Relaxed crystal structures

Ba2HfIrO6 (Cmmm), relaxed in r2SCAN:
{"group": "Cmmm", "cell": {"a": 6.887, "b": 12.545, "c": 3.237}, "sites": [["Ba", "4e", 0.25, 0.25, 0], ["Hf", "2a", 0, 0, 0], ["Ir", "2c", 0.5, 0, 0.5], ["O", "4g", 0.3103, 0, 0], ["O", "4j", 0, 0.1083, 0.5], ["O", "4j", 0, 0.3419, 0.5]]}

BaIrO3 (Pm-3m), relaxed in r2SCAN:
{"group": "Pm-3m", "cell": {"a": 4.026}, "sites": [["Ba", "1a", 0, 0, 0], ["Ir", "1b", 0.5, 0.5, 0.5], ["O", "3c", 0, 0.5, 0.5]]}

Ba2HfIrO6 (R-3m), relaxed in r2SCAN:
{"group": "R-3m", "cell": {"a": 5.847, "c": 43.337}, "sites": [["Ir", "3a", 0, 0, 0], ["Ir", "6c", 0, 0, 0.0579], ["Hf", "6c", "2/3", "1/3", 0.1111], ["Hf", "3b", 0, 0, 0.5], ["Ba", "6c", "2/3", "1/3", 0.0256], ["Ba", "6c", "1/3", "2/3", 0.0798], ["Ba", "6c", 0, 0, 0.1387], ["O", "18h", 0.158, 0.842, 0.0285], ["O", "18h", 0.836, 0.164, 0.0837], ["O", "18h", 0.5008, 0.4992, 0.1388]]}

Ba2HfIrO6 (P63/mmc), relaxed in r2SCAN:
{"group": "P6_3/mmc", "cell": {"a": 5.829, "c": 19.101}, "sites": [["Ba", "2a", 0, 0, 0], ["Ba", "4f", "2/3", "1/3", 0.1346], ["Ba", "2c", "1/3", "2/3", 0.25], ["Hf", "4f", "1/3", "2/3", 0.062], ["Ir", "4e", 0, 0, 0.1857], ["O", "6g", 0.5, 0, 0], ["O", "12k", 0.1631, 0.3262, 0.1249], ["O", "6h", 0.8396, 0.6792, 0.25]]}

Ba2HfIrO6 (R-3m), relaxed in r2SCAN:
{"group": "R-3m", "cell": {"a": 5.83, "c": 57.291}, "sites": [["Hf", "3a", 0, 0, 0], ["Ir", "6c", "2/3", "1/3", 0.0406], ["Ir", "6c", "2/3", "1/3", 0.0835], ["Hf", "6c", 0, 0, 0.1247], ["Hf", "3b", 0, 0, 0.5], ["Ba", "6c", "1/3", "2/3", 0.0232], ["Ba", "6c", 0, 0, 0.0622], ["Ba", "6c", "1/3", "2/3", 0.1007], ["Ba", "6c", "2/3", "1/3", 0.1453], ["O", "18h", 0.8306, 0.1694, 0.0205], ["O", "18h", 0.5064, 0.4936, 0.062], ["O", "18h", 0.8296, 0.1704, 0.1038], ["O", "18h", 0.1658, 0.8342, 0.1456]]}

Ba2HfIrO6 (P-3m1), relaxed in r2SCAN:
{"group": "P-3m1", "cell": {"a": 5.826, "c": 19.177}, "sites": [["Ir", "1a", 0, 0, 0], ["Ir", "2c", 0, 0, 0.1309], ["Ir", "1b", 0, 0, 0.5], ["Hf", "2d", "2/3", "1/3", 0.2506], ["Hf", "2d", "1/3", "2/3", 0.3759], ["Ba", "2d", "2/3", "1/3", 0.057], ["Ba", "2d", "1/3", "2/3", 0.1785], ["Ba", "2c", 0, 0, 0.3143], ["Ba", "2d", "2/3", "1/3", 0.4391], ["O", "6i", 0.1587, 0.8413, 0.0645], ["O", "6i", 0.836, 0.164, 0.1903], ["O", "6i", 0.5005, 0.4995, 0.3151], ["O", "6i", 0.1634, 0.8366, 0.44]]}

Ba2HfIrO6 (P63/mmc), relaxed in r2SCAN:
{"group": "P6_3/mmc", "cell": {"a": 5.85, "c": 38.879}, "sites": [["Ba", "2a", 0, 0, 0], ["Ba", "4f", "2/3", "1/3", 0.0621], ["Ba", "4f", "1/3", "2/3", 0.1286], ["Ba", "4e", 0, 0, 0.1898], ["Ba", "2c", "1/3", "2/3", 0.25], ["Hf", "4f", "1/3", "2/3", 0.0314], ["Hf", "4e", 0, 0, 0.0931], ["Ir", "4f", "2/3", "1/3", 0.1518], ["Ir", "4f", "2/3", "1/3", 0.2182], ["O", "6g", 0.5, 0, 0], ["O", "12k", 0.1657, 0.3314, 0.0622], ["O", "12k", 0.831, 0.662, 0.1236], ["O", "12k", 0.5121, 0.0242, 0.1854], ["O", "6h", 0.8268, 0.6536, 0.25]]}

Ba2HfIrO6 (P-3m1), relaxed in r2SCAN:
{"group": "P-3m1", "cell": {"a": 5.855, "c": 14.35}, "sites": [["Hf", "1a", 0, 0, 0], ["Ir", "1b", 0, 0, 0.5], ["Ir", "2d", "2/3", "1/3", 0.1581], ["Hf", "2d", "2/3", "1/3", 0.3476], ["Ba", "2c", 0, 0, 0.2485], ["Ba", "2d", "1/3", "2/3", 0.096], ["Ba", "2d", "1/3", "2/3", 0.4033], ["O", "6i", 0.5111, 0.4889, 0.2471], ["O", "6i", 0.8317, 0.1683, 0.0815], ["O", "6i", 0.837, 0.163, 0.4201]]}

Ba2PtHfO6 (Fm-3m), relaxed in r2SCAN:
{"group": "Fm-3m", "cell": {"a": 8.187}, "sites": [["Ba", "8c", 0.25, 0.25, 0.25], ["Hf", "4a", 0, 0, 0], ["Pt", "4b", 0.5, 0.5, 0.5], ["O", "24e", 0.2526, 0, 0]]}

Ba2PtHfO6 (P63/mmc), relaxed in r2SCAN:
{"group": "P6_3/mmc", "cell": {"a": 5.833, "c": 19.446}, "sites": [["Ba", "2a", 0, 0, 0], ["Ba", "4f", "2/3", "1/3", 0.1325], ["Ba", "2c", "1/3", "2/3", 0.25], ["Hf", "4f", "1/3", "2/3", 0.0609], ["Pt", "4e", 0, 0, 0.1801], ["O", "6g", 0.5, 0, 0], ["O", "12k", 0.1655, 0.331, 0.1225], ["O", "6h", 0.8495, 0.699, 0.25]]}
